Relaxed structures from a DFT study of Ag on Ge's site in Ge (Fd-3m)

They can include metastable forms and reference structures, such as a clean host or a free molecule. Learned potentials proposed many of the starting structures, and made any amorphous part.

A periodic cell (AgGe215, net moment 1 μB), relaxed in HSE06:
216
Lattice="-16.9712 0.0001 0 -0.0001 16.9732 0 0 0 -16.9735" pbc="T T T"
Ge -16.265 0.708 -16.269
Ge -10.611 0.707 -16.268
Ge -4.947 0.709 -16.272
Ge -13.438 3.535 -16.272
Ge -7.775 3.536 -16.269
Ge -2.12 3.536 -16.269
Ge -10.602 6.362 -16.275
Ge -4.948 6.367 -16.264
Ge -13.42 9.193 -16.268
Ge -7.786 9.193 -16.276
Ge -10.6 12.024 -16.276
Ge -4.965 12.024 -16.269
Ge -13.437 14.85 -16.264
Ge -7.783 14.855 -16.274
Ge -16.266 6.378 -16.247
Ge -2.112 9.207 -16.228
Ge -16.273 12.01 -16.228
Ge -2.119 14.839 -16.246
Ge -12.026 2.121 -14.855
Ge -6.359 2.122 -14.855
Ge -0.707 2.122 -14.853
Ge -9.195 4.946 -14.856
Ge -3.531 4.951 -14.854
Ge -12.011 7.776 -14.854
Ge -6.38 7.774 -14.861
Ge -9.193 10.608 -14.856
Ge -12.006 13.442 -14.861
Ge -6.374 13.441 -14.854
Ge -14.854 16.265 -14.854
Ge -9.19 16.271 -14.856
Ge -14.848 4.95 -14.85
Ge -0.683 7.815 -14.796
Ge -14.833 10.596 -14.832
Ge -3.553 10.621 -14.833
Ge -0.73 13.401 -14.794
Ge -3.537 16.267 -14.85
Ge -13.438 0.708 -13.438
Ge -7.786 0.72 -13.442
Ge -2.12 0.707 -13.437
Ge -16.265 3.536 -13.437
Ge -10.599 3.524 -13.442
Ge -4.947 3.536 -13.439
Ge -13.39 6.326 -13.446
Ge -7.786 6.359 -13.44
Ge -2.124 6.369 -13.434
Ge -16.166 9.166 -13.369
Ge -10.602 9.193 -13.438
Ge -4.972 9.185 -13.444
Ge -13.414 12.032 -13.443
Ge -7.783 12.024 -13.438
Ge -2.221 12.05 -13.368
Ge -16.261 14.847 -13.433
Ge -10.6 14.858 -13.44
Ge -4.995 14.891 -13.446
Ge -14.851 2.122 -12.023
Ge -9.192 2.122 -12.023
Ge -3.534 2.122 -12.023
Ge -11.997 4.927 -12.016
Ge -6.388 4.927 -12.03
Ge -0.707 4.953 -12.023
Ge -14.781 7.726 -12.017
Ge -3.605 7.725 -12.03
Ge -9.193 7.777 -12.023
Ge -12.014 10.609 -12.023
Ge -6.371 10.608 -12.023
Ag -0.706 10.608 -12.022
Ge -9.193 13.44 -12.023
Ge -14.78 13.492 -12.028
Ge -3.604 13.491 -12.016
Ge -11.997 16.29 -12.029
Ge -6.388 16.29 -12.016
Ge -0.707 16.264 -12.023
Ge -2.222 9.166 -10.678
Ge -16.165 12.051 -10.677
Ge -16.265 0.708 -10.609
Ge -10.599 0.72 -10.603
Ge -4.947 0.708 -10.607
Ge -13.438 3.536 -10.607
Ge -7.786 3.524 -10.603
Ge -2.12 3.536 -10.609
Ge -4.995 6.325 -10.6
Ge -16.261 6.37 -10.612
Ge -10.6 6.36 -10.605
Ge -13.414 9.185 -10.602
Ge -7.783 9.193 -10.607
Ge -10.602 12.024 -10.607
Ge -4.972 12.033 -10.602
Ge -2.124 14.848 -10.612
Ge -13.39 14.892 -10.6
Ge -7.786 14.858 -10.605
Ge -0.73 7.816 -9.251
Ge -12.026 2.123 -9.191
Ge -6.359 2.121 -9.191
Ge -0.707 2.122 -9.192
Ge -9.19 4.946 -9.189
Ge -3.537 4.95 -9.196
Ge -14.854 4.952 -9.192
Ge -12.006 7.775 -9.185
Ge -6.374 7.776 -9.191
Ge -14.833 10.622 -9.213
Ge -9.193 10.609 -9.189
Ge -3.552 10.597 -9.213
Ge -12.011 13.442 -9.191
Ge -6.38 13.442 -9.185
Ge -0.683 13.402 -9.25
Ge -14.848 16.267 -9.196
Ge -9.195 16.271 -9.189
Ge -3.531 16.265 -9.192
Ge -13.438 0.709 -7.774
Ge -7.774 0.708 -7.777
Ge -2.12 0.708 -7.776
Ge -16.265 3.536 -7.776
Ge -10.611 3.537 -7.777
Ge -4.947 3.535 -7.774
Ge -13.437 6.367 -7.781
Ge -7.782 6.362 -7.771
Ge -2.119 6.378 -7.8
Ge -16.273 9.208 -7.818
Ge -10.6 9.193 -7.77
Ge -4.965 9.193 -7.777
Ge -13.42 12.025 -7.777
Ge -7.786 12.024 -7.77
Ge -2.111 12.01 -7.818
Ge -16.266 14.84 -7.799
Ge -4.948 14.85 -7.781
Ge -10.602 14.856 -7.771
Ge -14.852 2.122 -6.359
Ge -9.193 2.122 -6.366
Ge -3.533 2.122 -6.359
Ge -12.024 4.952 -6.364
Ge -6.36 4.952 -6.362
Ge -0.708 4.959 -6.373
Ge -14.862 7.79 -6.386
Ge -9.189 7.778 -6.354
Ge -3.532 7.785 -6.376
Ge -12.015 10.607 -6.359
Ge -6.37 10.611 -6.359
Ge -0.707 10.609 -6.381
Ge -14.853 13.432 -6.375
Ge -9.196 13.439 -6.354
Ge -3.523 13.427 -6.386
Ge -12.025 16.265 -6.362
Ge -6.361 16.265 -6.364
Ge -0.705 16.259 -6.372
Ge -10.607 0.708 -4.95
Ge -7.778 3.536 -4.951
Ge -16.267 6.374 -4.959
Ge -4.943 6.368 -4.953
Ge -13.446 9.196 -4.959
Ge -2.118 9.197 -4.957
Ge -16.267 12.02 -4.957
Ge -4.939 12.021 -4.959
Ge -13.442 14.849 -4.952
Ge -2.118 14.843 -4.959
Ge -16.264 0.702 -4.949
Ge -4.948 0.706 -4.948
Ge -13.437 3.539 -4.948
Ge -2.121 3.542 -4.949
Ge -10.612 6.365 -4.947
Ge -7.775 9.192 -4.942
Ge -10.61 12.025 -4.941
Ge -7.773 14.852 -4.947
Ge -12.022 2.122 -3.536
Ge -6.363 2.122 -3.536
Ge -0.707 2.122 -3.536
Ge -14.854 4.958 -3.54
Ge -9.193 4.951 -3.536
Ge -3.531 4.958 -3.532
Ge -12.032 7.782 -3.54
Ge -6.353 7.782 -3.532
Ge -0.707 7.784 -3.536
Ge -14.855 10.609 -3.536
Ge -9.192 10.608 -3.536
Ge -3.53 10.609 -3.536
Ge -12.032 13.435 -3.532
Ge -6.353 13.435 -3.54
Ge -0.707 13.433 -3.536
Ge -14.854 16.26 -3.532
Ge -9.193 16.266 -3.536
Ge -3.531 16.259 -3.54
Ge -13.437 0.705 -2.124
Ge -7.778 0.707 -2.122
Ge -2.121 0.702 -2.122
Ge -16.264 3.542 -2.123
Ge -10.607 3.536 -2.122
Ge -4.948 3.538 -2.124
Ge -13.442 6.368 -2.12
Ge -7.773 6.365 -2.125
Ge -2.118 6.374 -2.113
Ge -16.267 9.197 -2.115
Ge -10.61 9.192 -2.131
Ge -4.939 9.196 -2.113
Ge -13.446 12.021 -2.113
Ge -7.775 12.025 -2.13
Ge -2.118 12.02 -2.115
Ge -16.267 14.843 -2.113
Ge -4.943 14.849 -2.12
Ge -10.612 14.852 -2.125
Ge -14.852 2.122 -0.713
Ge -9.193 2.122 -0.706
Ge -3.533 2.122 -0.713
Ge -12.025 4.952 -0.71
Ge -6.361 4.952 -0.708
Ge -0.705 4.958 -0.7
Ge -14.853 7.785 -0.697
Ge -9.196 7.778 -0.718
Ge -3.523 7.79 -0.686
Ge -12.015 10.611 -0.713
Ge -6.37 10.606 -0.713
Ge -0.707 10.608 -0.691
Ge -14.862 13.427 -0.686
Ge -9.189 13.439 -0.718
Ge -3.532 13.432 -0.696
Ge -12.024 16.265 -0.708
Ge -6.36 16.265 -0.71
Ge -0.709 16.258 -0.699

The perfect supercell (Ge216), relaxed in HSE06:
216
Lattice="-16.9712 0.0001 0 -0.0001 16.9732 0 0 0 -16.9735" pbc="T T T"
Ge -16.264 0.707 -16.266
Ge -10.607 0.707 -16.266
Ge -4.95 0.707 -16.266
Ge -13.436 3.536 -16.266
Ge -7.778 3.536 -16.266
Ge -2.121 3.536 -16.266
Ge -16.264 6.365 -16.266
Ge -10.607 6.365 -16.266
Ge -4.95 6.365 -16.266
Ge -13.436 9.194 -16.266
Ge -7.779 9.194 -16.266
Ge -2.121 9.194 -16.266
Ge -16.264 12.023 -16.266
Ge -10.607 12.023 -16.266
Ge -4.95 12.023 -16.266
Ge -13.436 14.852 -16.266
Ge -7.779 14.852 -16.266
Ge -2.122 14.852 -16.266
Ge -12.021 2.122 -14.852
Ge -6.364 2.122 -14.852
Ge -0.707 2.122 -14.852
Ge -14.85 4.951 -14.852
Ge -9.193 4.951 -14.852
Ge -3.536 4.951 -14.852
Ge -12.021 7.779 -14.852
Ge -6.364 7.779 -14.852
Ge -0.707 7.779 -14.852
Ge -14.85 10.608 -14.852
Ge -9.193 10.608 -14.852
Ge -3.536 10.608 -14.852
Ge -12.021 13.437 -14.852
Ge -6.364 13.437 -14.852
Ge -0.707 13.437 -14.852
Ge -14.85 16.266 -14.852
Ge -9.193 16.266 -14.852
Ge -3.536 16.266 -14.852
Ge -13.435 0.707 -13.437
Ge -7.778 0.707 -13.437
Ge -2.121 0.707 -13.437
Ge -16.264 3.536 -13.437
Ge -10.607 3.536 -13.437
Ge -4.95 3.536 -13.437
Ge -13.436 6.365 -13.437
Ge -7.778 6.365 -13.437
Ge -2.121 6.365 -13.437
Ge -16.264 9.194 -13.437
Ge -10.607 9.194 -13.437
Ge -4.95 9.194 -13.437
Ge -13.436 12.023 -13.437
Ge -7.779 12.023 -13.437
Ge -2.121 12.023 -13.437
Ge -16.264 14.852 -13.437
Ge -10.607 14.852 -13.437
Ge -4.95 14.852 -13.437
Ge -14.85 2.122 -12.023
Ge -9.193 2.122 -12.023
Ge -3.536 2.122 -12.023
Ge -12.021 4.951 -12.023
Ge -6.364 4.951 -12.023
Ge -0.707 4.951 -12.023
Ge -14.85 7.779 -12.023
Ge -9.193 7.779 -12.023
Ge -3.536 7.779 -12.023
Ge -12.021 10.608 -12.023
Ge -6.364 10.608 -12.023
Ge -0.707 10.608 -12.023
Ge -14.85 13.437 -12.023
Ge -9.193 13.437 -12.023
Ge -3.536 13.437 -12.023
Ge -12.021 16.266 -12.023
Ge -6.364 16.266 -12.023
Ge -0.707 16.266 -12.023
Ge -16.264 0.707 -10.608
Ge -10.607 0.707 -10.608
Ge -4.95 0.707 -10.608
Ge -13.436 3.536 -10.608
Ge -7.778 3.536 -10.608
Ge -2.121 3.536 -10.608
Ge -16.264 6.365 -10.608
Ge -10.607 6.365 -10.608
Ge -4.95 6.365 -10.608
Ge -13.436 9.194 -10.608
Ge -7.779 9.194 -10.608
Ge -2.121 9.194 -10.608
Ge -16.264 12.023 -10.608
Ge -10.607 12.023 -10.608
Ge -4.95 12.023 -10.608
Ge -13.436 14.852 -10.608
Ge -7.779 14.852 -10.608
Ge -2.122 14.852 -10.608
Ge -12.021 2.122 -9.194
Ge -6.364 2.122 -9.194
Ge -0.707 2.122 -9.194
Ge -14.85 4.951 -9.194
Ge -9.193 4.951 -9.194
Ge -3.536 4.951 -9.194
Ge -12.021 7.779 -9.194
Ge -6.364 7.779 -9.194
Ge -0.707 7.779 -9.194
Ge -14.85 10.608 -9.194
Ge -9.193 10.608 -9.194
Ge -3.536 10.608 -9.194
Ge -12.021 13.437 -9.194
Ge -6.364 13.437 -9.194
Ge -0.707 13.437 -9.194
Ge -14.85 16.266 -9.194
Ge -9.193 16.266 -9.194
Ge -3.536 16.266 -9.194
Ge -13.435 0.707 -7.78
Ge -7.778 0.707 -7.78
Ge -2.121 0.707 -7.78
Ge -16.264 3.536 -7.78
Ge -10.607 3.536 -7.78
Ge -4.95 3.536 -7.78
Ge -13.436 6.365 -7.78
Ge -7.778 6.365 -7.78
Ge -2.121 6.365 -7.78
Ge -16.264 9.194 -7.78
Ge -10.607 9.194 -7.78
Ge -4.95 9.194 -7.78
Ge -13.436 12.023 -7.78
Ge -7.779 12.023 -7.78
Ge -2.121 12.023 -7.78
Ge -16.264 14.852 -7.78
Ge -10.607 14.852 -7.78
Ge -4.95 14.852 -7.78
Ge -14.85 2.122 -6.365
Ge -9.193 2.122 -6.365
Ge -3.536 2.122 -6.365
Ge -12.021 4.951 -6.365
Ge -6.364 4.951 -6.365
Ge -0.707 4.951 -6.365
Ge -14.85 7.779 -6.365
Ge -9.193 7.779 -6.365
Ge -3.536 7.779 -6.365
Ge -12.021 10.608 -6.365
Ge -6.364 10.608 -6.365
Ge -0.707 10.608 -6.365
Ge -14.85 13.437 -6.365
Ge -9.193 13.437 -6.365
Ge -3.536 13.437 -6.365
Ge -12.021 16.266 -6.365
Ge -6.364 16.266 -6.365
Ge -0.707 16.266 -6.365
Ge -16.264 0.707 -4.951
Ge -10.607 0.707 -4.951
Ge -4.95 0.707 -4.951
Ge -13.436 3.536 -4.951
Ge -7.778 3.536 -4.951
Ge -2.121 3.536 -4.951
Ge -16.264 6.365 -4.951
Ge -10.607 6.365 -4.951
Ge -4.95 6.365 -4.951
Ge -13.436 9.194 -4.951
Ge -7.779 9.194 -4.951
Ge -2.121 9.194 -4.951
Ge -16.264 12.023 -4.951
Ge -10.607 12.023 -4.951
Ge -4.95 12.023 -4.951
Ge -13.436 14.852 -4.951
Ge -7.779 14.852 -4.951
Ge -2.122 14.852 -4.951
Ge -12.021 2.122 -3.536
Ge -6.364 2.122 -3.536
Ge -0.707 2.122 -3.536
Ge -14.85 4.951 -3.536
Ge -9.193 4.951 -3.536
Ge -3.536 4.951 -3.536
Ge -12.021 7.779 -3.536
Ge -6.364 7.779 -3.536
Ge -0.707 7.779 -3.536
Ge -14.85 10.608 -3.536
Ge -9.193 10.608 -3.536
Ge -3.536 10.608 -3.536
Ge -12.021 13.437 -3.536
Ge -6.364 13.437 -3.536
Ge -0.707 13.437 -3.536
Ge -14.85 16.266 -3.536
Ge -9.193 16.266 -3.536
Ge -3.536 16.266 -3.536
Ge -13.435 0.707 -2.122
Ge -7.778 0.707 -2.122
Ge -2.121 0.707 -2.122
Ge -16.264 3.536 -2.122
Ge -10.607 3.536 -2.122
Ge -4.95 3.536 -2.122
Ge -13.436 6.365 -2.122
Ge -7.778 6.365 -2.122
Ge -2.121 6.365 -2.122
Ge -16.264 9.194 -2.122
Ge -10.607 9.194 -2.122
Ge -4.95 9.194 -2.122
Ge -13.436 12.023 -2.122
Ge -7.779 12.023 -2.122
Ge -2.121 12.023 -2.122
Ge -16.264 14.852 -2.122
Ge -10.607 14.852 -2.122
Ge -4.95 14.852 -2.122
Ge -14.85 2.122 -0.707
Ge -9.193 2.122 -0.707
Ge -3.536 2.122 -0.707
Ge -12.021 4.951 -0.707
Ge -6.364 4.951 -0.707
Ge -0.707 4.951 -0.707
Ge -14.85 7.779 -0.707
Ge -9.193 7.779 -0.707
Ge -3.536 7.779 -0.707
Ge -12.021 10.608 -0.707
Ge -6.364 10.608 -0.707
Ge -0.707 10.608 -0.707
Ge -14.85 13.437 -0.707
Ge -9.193 13.437 -0.707
Ge -3.536 13.437 -0.707
Ge -12.021 16.266 -0.707
Ge -6.364 16.266 -0.707
Ge -0.707 16.266 -0.707

A periodic cell (AgGe215, charge +1), relaxed in HSE06:
216
Lattice="-16.9712 0.0001 0 -0.0001 16.9732 0 0 0 -16.9735" pbc="T T T"
Ge -16.266 0.706 -16.268
Ge -10.611 0.703 -16.266
Ge -4.947 0.703 -16.269
Ge -13.438 3.54 -16.269
Ge -7.774 3.541 -16.266
Ge -2.12 3.538 -16.268
Ge -16.273 6.381 -16.269
Ge -10.611 6.368 -16.269
Ge -4.929 6.386 -16.263
Ge -13.451 9.203 -16.269
Ge -7.777 9.196 -16.268
Ge -10.608 12.021 -16.268
Ge -4.934 12.014 -16.269
Ge -13.457 14.831 -16.263
Ge -7.775 14.849 -16.269
Ge -2.113 14.836 -16.269
Ge -2.106 9.209 -16.144
Ge -16.28 12.008 -16.144
Ge -12.021 2.124 -14.856
Ge -6.364 2.12 -14.856
Ge -0.707 2.122 -14.855
Ge -14.851 4.96 -14.858
Ge -9.195 4.951 -14.856
Ge -3.53 4.955 -14.853
Ge -12.03 7.781 -14.858
Ge -6.36 7.785 -14.853
Ge -9.193 10.608 -14.855
Ge -12.025 13.432 -14.853
Ge -6.355 13.436 -14.858
Ge -14.855 16.262 -14.853
Ge -9.191 16.266 -14.856
Ge -3.535 16.257 -14.858
Ge -0.699 7.758 -14.801
Ge -14.829 10.6 -14.802
Ge -3.557 10.617 -14.802
Ge -0.716 13.458 -14.801
Ge -13.433 0.708 -13.442
Ge -7.779 0.708 -13.439
Ge -2.121 0.704 -13.444
Ge -16.265 3.54 -13.444
Ge -10.606 3.535 -13.439
Ge -4.952 3.536 -13.442
Ge -2.131 6.343 -13.404
Ge -13.437 6.366 -13.438
Ge -7.779 6.363 -13.442
Ge -16.254 9.184 -13.403
Ge -10.611 9.195 -13.444
Ge -4.972 9.184 -13.404
Ge -13.414 12.033 -13.404
Ge -7.775 12.022 -13.444
Ge -2.131 12.033 -13.403
Ge -16.254 14.874 -13.404
Ge -10.607 14.854 -13.442
Ge -4.949 14.851 -13.438
Ge -14.849 2.124 -12.031
Ge -9.193 2.122 -12.023
Ge -3.536 2.119 -12.031
Ge -12.02 4.95 -12.026
Ge -6.365 4.95 -12.027
Ge -0.699 4.936 -12.008
Ge -14.838 7.768 -12.001
Ge -9.195 7.779 -12.031
Ge -3.538 7.777 -12.009
Ge -12.007 10.601 -12.008
Ge -6.378 10.616 -12.008
Ge -0.707 10.608 -12.01
Ge -14.847 13.44 -12.009
Ge -9.19 13.438 -12.031
Ge -3.547 13.449 -12.001
Ge -12.02 16.267 -12.027
Ge -6.365 16.267 -12.026
Ge -0.715 16.28 -12.008
Ge -16.259 0.718 -10.607
Ge -10.606 0.708 -10.608
Ge -4.952 0.71 -10.613
Ge -13.433 3.534 -10.613
Ge -7.779 3.536 -10.608
Ge -2.126 3.526 -10.607
Ge -16.262 6.356 -10.599
Ge -10.604 6.363 -10.613
Ge -4.958 6.357 -10.602
Ge -13.426 9.192 -10.599
Ge -7.789 9.189 -10.607
Ge -2.123 9.193 -10.6
Ge -16.263 12.024 -10.6
Ge -10.596 12.028 -10.607
Ge -4.959 12.025 -10.599
Ge -13.428 14.86 -10.603
Ge -7.781 14.854 -10.613
Ge -2.124 14.861 -10.599
Ge -12.022 2.122 -9.194
Ge -6.363 2.122 -9.194
Ge -0.707 2.122 -9.194
Ge -14.846 4.941 -9.19
Ge -3.539 4.941 -9.197
Ge -9.193 4.951 -9.194
Ge -12.012 7.776 -9.19
Ge -6.374 7.776 -9.197
Ge -0.707 7.774 -9.194
Ge -14.845 10.608 -9.194
Ge -9.193 10.608 -9.194
Ge -3.541 10.608 -9.194
Ge -12.012 13.441 -9.197
Ge -6.374 13.441 -9.19
Ge -0.707 13.442 -9.194
Ge -14.846 16.276 -9.197
Ge -9.193 16.266 -9.194
Ge -3.539 16.276 -9.19
Ge -13.433 0.71 -7.775
Ge -7.779 0.708 -7.78
Ge -2.126 0.718 -7.78
Ge -16.259 3.526 -7.78
Ge -10.606 3.536 -7.78
Ge -4.952 3.534 -7.775
Ge -13.427 6.357 -7.785
Ge -7.781 6.363 -7.775
Ge -2.124 6.356 -7.789
Ge -16.263 9.193 -7.787
Ge -10.596 9.189 -7.78
Ge -4.959 9.192 -7.789
Ge -13.426 12.025 -7.789
Ge -7.789 12.028 -7.78
Ge -2.123 12.024 -7.787
Ge -16.262 14.861 -7.789
Ge -10.604 14.854 -7.775
Ge -4.958 14.86 -7.785
Ge -14.849 2.119 -6.356
Ge -9.193 2.122 -6.364
Ge -3.536 2.124 -6.356
Ge -12.02 4.95 -6.36
Ge -6.365 4.95 -6.362
Ge -0.715 4.936 -6.379
Ge -14.847 7.777 -6.378
Ge -9.19 7.779 -6.356
Ge -3.547 7.768 -6.387
Ge -12.007 10.616 -6.379
Ge -6.378 10.601 -6.379
Ge -0.707 10.608 -6.378
Ge -14.838 13.449 -6.386
Ge -9.195 13.438 -6.356
Ge -3.538 13.44 -6.378
Ge -12.02 16.267 -6.362
Ge -6.365 16.267 -6.36
Ge -0.7 16.28 -6.379
Ge -16.254 6.343 -4.984
Ge -13.414 9.184 -4.984
Ge -2.131 9.184 -4.985
Ge -16.254 12.033 -4.985
Ge -4.972 12.033 -4.984
Ge -2.131 14.874 -4.984
Ge -16.265 0.704 -4.943
Ge -10.606 0.708 -4.949
Ge -4.952 0.708 -4.946
Ge -13.433 3.536 -4.946
Ge -7.779 3.535 -4.949
Ge -2.121 3.54 -4.943
Ge -10.606 6.363 -4.946
Ge -4.949 6.366 -4.95
Ge -7.775 9.195 -4.943
Ge -10.611 12.022 -4.943
Ge -13.437 14.851 -4.95
Ge -7.779 14.854 -4.946
Ge -0.716 7.758 -3.586
Ge -14.829 10.617 -3.586
Ge -3.556 10.6 -3.586
Ge -0.699 13.458 -3.586
Ge -12.021 2.12 -3.532
Ge -6.364 2.124 -3.532
Ge -0.707 2.122 -3.533
Ge -14.855 4.955 -3.535
Ge -9.191 4.951 -3.532
Ge -3.535 4.959 -3.53
Ge -12.025 7.785 -3.535
Ge -6.355 7.781 -3.53
Ge -9.193 10.608 -3.533
Ge -12.03 13.436 -3.53
Ge -6.36 13.432 -3.535
Ge -14.851 16.257 -3.53
Ge -9.195 16.266 -3.532
Ge -3.53 16.262 -3.535
Ge -16.28 9.209 -2.243
Ge -2.106 12.008 -2.243
Ge -13.438 0.704 -2.119
Ge -7.774 0.703 -2.122
Ge -2.12 0.706 -2.119
Ge -16.266 3.538 -2.119
Ge -10.611 3.541 -2.122
Ge -4.947 3.54 -2.119
Ge -13.456 6.386 -2.125
Ge -7.774 6.368 -2.119
Ge -2.113 6.38 -2.119
Ge -10.608 9.196 -2.119
Ge -4.934 9.203 -2.118
Ge -13.451 12.014 -2.118
Ge -7.777 12.021 -2.119
Ge -16.273 14.836 -2.119
Ge -10.611 14.849 -2.119
Ge -4.929 14.831 -2.125
Ge -14.851 2.122 -0.707
Ge -9.193 2.122 -0.707
Ge -3.535 2.122 -0.707
Ge -12.033 4.962 -0.707
Ge -6.352 4.962 -0.707
Ge -0.707 4.956 -0.707
Ge -14.902 7.832 -0.721
Ge -9.193 7.781 -0.707
Ge -3.483 7.832 -0.693
Ge -12.027 10.608 -0.707
Ge -6.358 10.608 -0.707
Ag -0.707 10.608 -0.707
Ge -14.902 13.385 -0.693
Ge -9.193 13.436 -0.707
Ge -3.483 13.385 -0.721
Ge -12.033 16.254 -0.707
Ge -6.353 16.255 -0.707
Ge -0.707 16.26 -0.707
